Relaxed structures: F-43m AlAs(100) on Pnma Mg2SiO4(101)

4 cells of AlAs(100) on 1 of Mg2SiO4(101), with [010] along [010]; the film is strained by +4.8% and −1.4% in the plane and −1.5% along its normal. The learned potential PET-MAD placed the film on the substrate, for up to three pairs of terminations. DFT then relaxed up to 6 Å on each side of the interface, with the rest of the substrate held and the rest of the film rigid, and the same atoms of each slab alone.

The interface (28 Al, 28 As, 40 Mg, 80 O and 20 Si atoms), relaxed in r2SCAN+rVV10:
196
Lattice="5.9408 0 0 0 11.1709 0 0 0 53.76" pbc="T T F"
Mg 2.534 1.664 7.009
Mg 3.251 6.967 6.99
O 0.024 3.227 7.139
O 3.185 3.461 7.066
O 4.549 8.262 7.185
O 1.623 7.895 7.59
Si 4.574 2.934 7.88
O 4.216 1.319 7.961
Mg 1.467 4.225 7.975
O 1.429 0.592 8.102
Mg 1.494 9.774 8.181
O 2.752 5.825 8.474
O 0.207 5.769 8.562
Si 4.504 8.799 8.676
Si 1.417 6.791 8.796
O 3.22 9.748 9.071
O 5.766 9.727 9.126
O 4.5 3.529 9.444
Si 1.438 1.347 9.541
O 1.53 2.997 9.511
Mg 4.413 0.203 9.678
Mg 4.482 5.638 9.685
O 4.452 7.685 9.911
O 1.478 7.472 10.275
O 2.729 1.023 10.495
O 0.123 1.092 10.462
Mg 3.014 3.098 10.887
Mg 5.939 3.15 10.896
Mg 2.986 8.727 10.928
Mg 5.919 8.719 10.954
O 3.169 5.181 11.392
O 5.756 5.186 11.419
O 4.45 10.006 11.551
O 1.484 9.77 11.896
Mg 1.492 6.163 12.048
Mg 1.485 0.614 12.148
O 1.485 2.756 12.315
O 4.456 3.189 12.35
Si 4.456 4.847 12.353
O 0.187 7.77 12.81
O 2.784 7.77 12.81
Si 4.456 10.727 12.982
Si 1.485 8.71 13.16
O 3.157 0.497 13.331
O 5.754 0.497 13.331
Si 1.485 3.419 13.789
O 1.485 5.077 13.791
O 4.456 5.51 13.826
Mg 4.456 7.653 13.993
Mg 4.456 2.102 14.067
O 4.456 9.668 14.257
O 1.485 9.418 14.612
O 0.187 3.086 14.735
O 2.784 3.086 14.735
Mg 0 5.139 15.216
Mg 2.97 5.139 15.216
Mg 0 10.724 15.216
Mg 2.97 10.724 15.216
O 3.157 7.191 15.698
O 5.754 7.191 15.698
O 4.456 0.859 15.821
O 1.485 0.609 16.175
Mg 1.485 2.624 16.44
Mg 1.485 8.175 16.366
O 1.485 4.767 16.607
O 4.456 5.2 16.641
Si 4.456 6.858 16.644
O 0.187 9.781 17.102
O 2.784 9.781 17.102
Si 4.456 1.567 17.273
Si 1.485 10.721 17.451
O 3.157 2.507 17.623
O 5.754 2.507 17.623
Si 1.485 5.43 18.08
O 1.485 7.088 18.083
O 4.456 7.521 18.118
Mg 4.456 9.664 18.285
Mg 4.456 4.113 18.359
O 4.456 0.508 18.549
O 1.485 0.258 18.904
O 0.187 5.097 19.026
O 2.784 5.097 19.026
Mg 0 1.564 19.508
Mg 2.97 1.564 19.508
Mg 0 7.149 19.508
Mg 2.97 7.149 19.508
O 3.157 9.202 19.99
O 5.754 9.202 19.99
O 4.456 2.87 20.113
O 1.485 2.62 20.467
Mg 1.485 4.635 20.731
Mg 1.485 10.186 20.657
O 1.485 6.778 20.899
O 4.456 7.211 20.933
Si 4.456 8.869 20.936
O 0.187 0.621 21.393
O 2.784 0.621 21.393
Si 4.456 3.578 21.565
Si 1.485 1.561 21.743
O 3.157 4.518 21.914
O 5.754 4.518 21.914
Si 1.485 7.441 22.372
O 1.485 9.099 22.375
O 4.455 9.526 22.402
Mg 4.458 0.497 22.57
Mg 4.456 6.139 22.663
O 4.46 2.526 22.841
O 1.485 2.276 23.193
O 0.195 7.095 23.334
O 2.783 7.098 23.307
Mg 0.001 3.583 23.802
Mg 2.981 3.575 23.787
Mg 0.011 9.176 23.793
Mg 2.966 9.163 23.801
O 5.752 0.047 24.225
O 3.175 0.051 24.249
O 4.462 4.815 24.548
O 1.503 4.618 24.791
Mg 1.5 0.955 24.924
Mg 1.507 6.663 25.06
O 1.489 8.778 25.193
O 4.452 9.241 25.175
Si 4.469 10.897 25.207
O 0.196 2.624 25.703
O 2.811 2.591 25.656
Si 1.52 3.512 26.006
Si 4.383 5.564 25.989
O 3.195 6.61 26.157
O 5.761 6.402 26.367
O 4.526 0.432 26.645
O 1.461 11.105 26.6
Mg 4.464 2.388 26.73
Si 1.455 9.49 26.665
Mg 4.474 8.152 26.817
O 4.338 4.501 27.325
O 1.585 4.087 27.51
O 2.76 8.964 27.544
O 0.096 9.168 27.492
Mg 5.916 11.169 27.972
Mg 0.202 5.533 28.122
Al 3.027 4.147 28.649
Al 2.873 9.147 29.278
As 4.505 2.353 29.628
As 4.674 7.758 29.962
As 1.456 10.842 30.105
As 1.645 5.389 30.177
Al 0.072 3.76 31.231
Al 3.079 1.073 31.288
Al 0.061 9.319 31.421
Al 3.143 6.668 31.55
As 1.553 2.409 32.706
As 4.516 10.803 32.731
As 4.587 5.12 32.776
As 1.566 8.006 32.865
Al 0.094 0.998 34.135
Al 3.037 3.782 34.149
Al 0.086 6.556 34.181
Al 3.064 9.419 34.181
As 4.541 2.397 35.558
As 1.571 5.19 35.558
As 4.541 7.982 35.558
As 1.571 10.775 35.558
Al 3.056 1.001 36.953
Al 0.086 3.793 36.953
Al 3.056 6.586 36.953
Al 0.086 9.379 36.953
As 1.571 2.397 38.349
As 4.541 5.19 38.349
As 1.571 7.982 38.349
As 4.541 10.775 38.349
Al 0.086 1.001 39.744
Al 3.056 3.793 39.744
Al 0.086 6.586 39.744
Al 3.056 9.379 39.744
As 4.541 2.397 41.14
As 1.571 5.19 41.14
As 4.541 7.982 41.14
As 1.571 10.775 41.14
Al 3.056 1.001 42.535
Al 0.086 3.793 42.535
Al 3.056 6.586 42.535
Al 0.086 9.379 42.535
As 1.578 2.383 43.928
As 4.533 5.205 43.923
As 1.578 7.969 43.928
As 4.533 10.79 43.923
Al 3.054 3.8 45.343
Al 3.054 9.385 45.343
Al 0.082 1.001 45.367
Al 0.082 6.587 45.367
Al 3.034 1.009 46.592
Al 3.034 6.594 46.592
As 4.7 2.581 46.799
As 1.392 4.999 46.805
As 4.7 8.167 46.799
As 1.392 10.584 46.805

The strained slab of F-43m AlAs(100) alone (28 Al and 28 As atoms), relaxed in r2SCAN+rVV10:
56
Lattice="5.9408 0 0 0 11.1709 0 0 0 30.24" pbc="T T F"
As 4.705 2.211 6.644
As 1.394 5.381 6.644
As 4.703 7.795 6.643
As 1.392 10.966 6.645
Al 3.047 3.793 6.769
Al 3.045 9.377 6.766
Al 3.051 1.001 8.128
Al 0.079 3.795 8.1
Al 3.05 6.587 8.13
Al 0.077 9.38 8.1
As 1.568 2.409 9.539
As 4.532 5.179 9.541
As 1.567 7.995 9.539
As 4.532 10.765 9.541
Al 0.08 1.002 10.926
Al 3.05 3.794 10.94
Al 0.08 6.587 10.926
Al 3.05 9.379 10.94
As 4.536 2.398 12.326
As 1.565 5.191 12.326
As 4.536 7.983 12.326
As 1.565 10.776 12.326
Al 3.05 1.002 13.721
Al 0.08 3.794 13.721
Al 3.05 6.587 13.721
Al 0.08 9.38 13.721
As 1.565 2.398 15.117
As 4.536 5.191 15.117
As 1.565 7.983 15.117
As 4.536 10.776 15.117
Al 0.08 1.002 16.512
Al 3.05 3.794 16.512
Al 0.08 6.587 16.512
Al 3.05 9.38 16.512
As 4.536 2.398 17.908
As 1.565 5.191 17.908
As 4.536 7.983 17.908
As 1.565 10.776 17.908
Al 3.05 1.002 19.303
Al 0.08 3.794 19.303
Al 3.05 6.587 19.303
Al 0.08 9.38 19.303
As 1.572 2.384 20.696
As 4.527 5.205 20.692
As 1.572 7.97 20.696
As 4.527 10.791 20.692
Al 0.077 1.002 22.135
Al 3.048 3.801 22.112
Al 0.077 6.588 22.135
Al 3.048 9.386 22.112
Al 3.028 1.01 23.36
Al 3.028 6.595 23.36
As 4.694 2.582 23.567
As 1.386 5 23.573
As 4.694 8.168 23.567
As 1.386 10.585 23.573

The interface (28 Al, 28 As, 40 Mg, 80 O and 20 Si atoms), relaxed in r2SCAN+rVV10:
196
Lattice="5.9408 0 0 0 11.1709 0 0 0 56" pbc="T T F"
Mg 2.534 1.664 7.437
Mg 3.251 6.967 7.418
O 3.185 3.461 7.494
O 0.024 3.227 7.568
O 4.549 8.262 7.613
O 1.623 7.895 8.018
Si 4.574 2.934 8.308
O 4.216 1.319 8.389
Mg 1.467 4.225 8.403
O 1.429 0.592 8.531
Mg 1.494 9.774 8.61
O 2.752 5.825 8.903
O 0.207 5.769 8.99
Si 4.504 8.799 9.104
Si 1.417 6.791 9.224
O 3.22 9.748 9.5
O 5.766 9.727 9.555
O 1.53 2.997 9.939
O 4.5 3.529 9.872
Si 1.438 1.347 9.969
Mg 4.413 0.203 10.107
Mg 4.482 5.638 10.113
O 4.452 7.685 10.34
O 1.478 7.472 10.703
O 2.729 1.023 10.924
O 0.123 1.092 10.89
Mg 3.014 3.098 11.316
Mg 5.939 3.15 11.324
Mg 2.986 8.727 11.357
Mg 5.919 8.719 11.382
O 3.169 5.181 11.82
O 5.756 5.186 11.848
O 4.45 10.006 11.979
O 1.484 9.77 12.324
Mg 1.492 6.163 12.476
Mg 1.485 0.614 12.576
O 1.485 2.756 12.743
O 4.456 3.189 12.778
Si 4.456 4.847 12.781
O 0.187 7.77 13.238
O 2.784 7.77 13.238
Si 4.456 10.727 13.41
Si 1.485 8.71 13.588
O 3.157 0.497 13.759
O 5.754 0.497 13.759
Si 1.485 3.419 14.217
O 1.485 5.077 14.22
O 4.456 5.51 14.254
Mg 4.456 7.653 14.422
Mg 4.456 2.102 14.495
O 4.456 9.668 14.686
O 1.485 9.418 15.04
O 0.187 3.086 15.163
O 2.784 3.086 15.163
Mg 0 5.139 15.645
Mg 2.97 5.139 15.645
Mg 0 10.724 15.645
Mg 2.97 10.724 15.645
O 3.157 7.191 16.127
O 5.754 7.191 16.127
O 4.456 0.859 16.249
O 1.485 0.609 16.604
Mg 1.485 8.175 16.794
Mg 1.485 2.624 16.868
O 1.485 4.767 17.035
O 4.456 5.2 17.07
Si 4.456 6.858 17.072
O 0.187 9.781 17.53
O 2.784 9.781 17.53
Si 4.456 1.567 17.701
Si 1.485 10.721 17.88
O 3.157 2.507 18.051
O 5.754 2.507 18.051
Si 1.485 5.43 18.509
O 1.485 7.088 18.512
O 4.456 7.521 18.546
Mg 4.456 9.664 18.713
Mg 4.456 4.113 18.787
O 4.456 0.508 18.977
O 1.485 0.258 19.332
O 0.187 5.097 19.455
O 2.784 5.097 19.455
Mg 0 1.564 19.936
Mg 2.97 1.564 19.936
Mg 0 7.149 19.936
Mg 2.97 7.149 19.936
O 3.157 9.202 20.418
O 5.754 9.202 20.418
O 4.456 2.87 20.541
O 1.485 2.62 20.895
Mg 1.485 10.186 21.086
Mg 1.485 4.635 21.16
O 1.485 6.778 21.327
O 4.456 7.211 21.361
Si 4.456 8.869 21.364
O 0.187 0.621 21.822
O 2.784 0.621 21.822
Si 4.456 3.578 21.993
Si 1.485 1.561 22.171
O 3.157 4.518 22.343
O 5.754 4.518 22.343
Si 1.485 7.441 22.8
O 1.485 9.099 22.803
O 4.457 9.508 22.845
Mg 4.466 0.496 23.003
Mg 4.454 6.13 23.088
O 4.441 2.524 23.27
O 1.477 2.289 23.608
O 2.781 7.108 23.737
O 0.197 7.106 23.765
Mg 2.937 3.613 24.228
Mg 5.902 3.575 24.244
Mg 0.028 9.154 24.241
Mg 2.995 9.145 24.26
O 5.803 0.005 24.625
O 3.244 0.047 24.709
O 4.429 4.919 24.82
Mg 1.525 0.97 25.284
O 1.413 4.614 25.324
Mg 1.473 6.635 25.492
O 1.509 8.692 25.72
O 4.512 9.261 25.709
Si 4.552 10.922 25.662
O 2.711 2.585 26.04
O 0.139 2.511 26.067
Si 4.364 5.573 26.313
Si 1.401 3.445 26.494
O 3.173 6.626 26.548
O 5.69 6.554 26.74
O 1.536 10.99 26.89
O 4.688 0.445 27.104
Mg 4.309 2.46 27.149
Si 1.641 9.429 27.159
Mg 4.443 8.12 27.287
O 4.488 4.406 27.42
O 1.247 3.942 28.035
O 2.855 8.958 28.173
Mg 0.289 0.221 28.313
Mg 0.043 5.411 28.323
O 0.445 9.163 28.364
As 2.558 1.545 29.116
As 2.674 6.302 29.536
Al 1.74 8.593 29.68
Al 1.393 3.467 29.83
Al 4.82 5.749 30.681
Al 3.745 0.797 30.909
As 5.757 1.999 31.444
As 2.511 4.823 31.603
As 5.806 7.778 31.567
As 2.568 10.044 31.631
Al 1.163 0.501 32.918
Al 4.25 3.385 32.892
Al 1.159 6.33 33.025
Al 4.201 8.889 33.013
As 2.688 1.983 34.278
As 5.662 4.798 34.35
As 2.715 7.56 34.438
As 5.633 10.363 34.39
Al 4.173 0.588 35.761
Al 1.203 3.381 35.761
Al 4.173 6.173 35.761
Al 1.203 8.966 35.761
As 5.658 1.984 37.156
As 2.688 4.777 37.156
As 5.658 7.57 37.156
As 2.688 10.362 37.156
Al 1.203 0.588 38.552
Al 4.173 3.381 38.552
Al 1.203 6.173 38.552
Al 4.173 8.966 38.552
As 2.688 1.984 39.947
As 5.658 4.777 39.947
As 2.688 7.57 39.947
As 5.658 10.362 39.947
Al 4.173 0.588 41.343
Al 1.203 3.381 41.343
Al 4.173 6.173 41.343
Al 1.203 8.966 41.343
As 5.658 1.984 42.738
As 2.688 4.777 42.738
As 5.658 7.57 42.738
As 2.688 10.362 42.738
Al 1.175 0.597 44.131
Al 4.2 3.37 44.126
Al 1.175 6.183 44.131
Al 4.2 8.956 44.126
As 2.69 1.985 45.498
As 2.69 7.57 45.498
As 5.655 4.772 45.569
As 5.655 10.357 45.569
Al 3.777 0.21 46.817
Al 1.601 3.753 46.819
Al 3.777 5.795 46.817
Al 1.601 9.339 46.819
As 2.65 4.818 48.601
As 2.65 10.403 48.601

The strained slab of F-43m AlAs(100) alone (28 Al and 28 As atoms), relaxed in r2SCAN+rVV10:
56
Lattice="5.9408 0 0 0 11.1709 0 0 0 33.6" pbc="T T F"
As 2.655 2.027 6.75
As 2.658 7.612 6.749
Al 3.734 1.012 8.513
Al 1.579 3.044 8.514
Al 3.736 6.596 8.513
Al 1.581 8.628 8.514
As 5.627 2.026 9.763
As 2.658 4.82 9.844
As 5.629 7.612 9.763
As 2.658 10.405 9.844
Al 1.145 0.622 11.218
Al 4.17 3.431 11.218
Al 1.145 6.207 11.218
Al 4.17 9.016 11.218
As 2.659 2.025 12.601
As 5.629 4.818 12.627
As 2.658 7.61 12.601
As 5.629 10.403 12.626
Al 4.142 0.627 14.006
Al 1.172 3.419 14.006
Al 4.142 6.212 14.006
Al 1.172 9.005 14.006
As 5.627 2.023 15.401
As 2.657 4.816 15.401
As 5.627 7.608 15.401
As 2.657 10.401 15.401
Al 1.172 0.627 16.797
Al 4.142 3.419 16.797
Al 1.172 6.212 16.797
Al 4.142 9.005 16.797
As 2.657 2.023 18.192
As 5.627 4.816 18.192
As 2.657 7.608 18.192
As 5.627 10.401 18.192
Al 4.142 0.627 19.588
Al 1.172 3.419 19.588
Al 4.142 6.212 19.588
Al 1.172 9.005 19.588
As 5.627 2.023 20.983
As 2.657 4.816 20.983
As 5.627 7.608 20.983
As 2.657 10.401 20.983
Al 1.144 0.636 22.377
Al 4.169 3.409 22.371
Al 1.144 6.221 22.377
Al 4.169 8.995 22.371
As 2.659 2.024 23.743
As 2.659 7.609 23.743
As 5.624 4.811 23.815
As 5.624 10.396 23.815
Al 3.746 0.249 25.063
Al 1.57 3.792 25.064
Al 3.746 5.834 25.063
Al 1.57 9.377 25.064
As 2.619 4.856 26.846
As 2.619 10.442 26.846
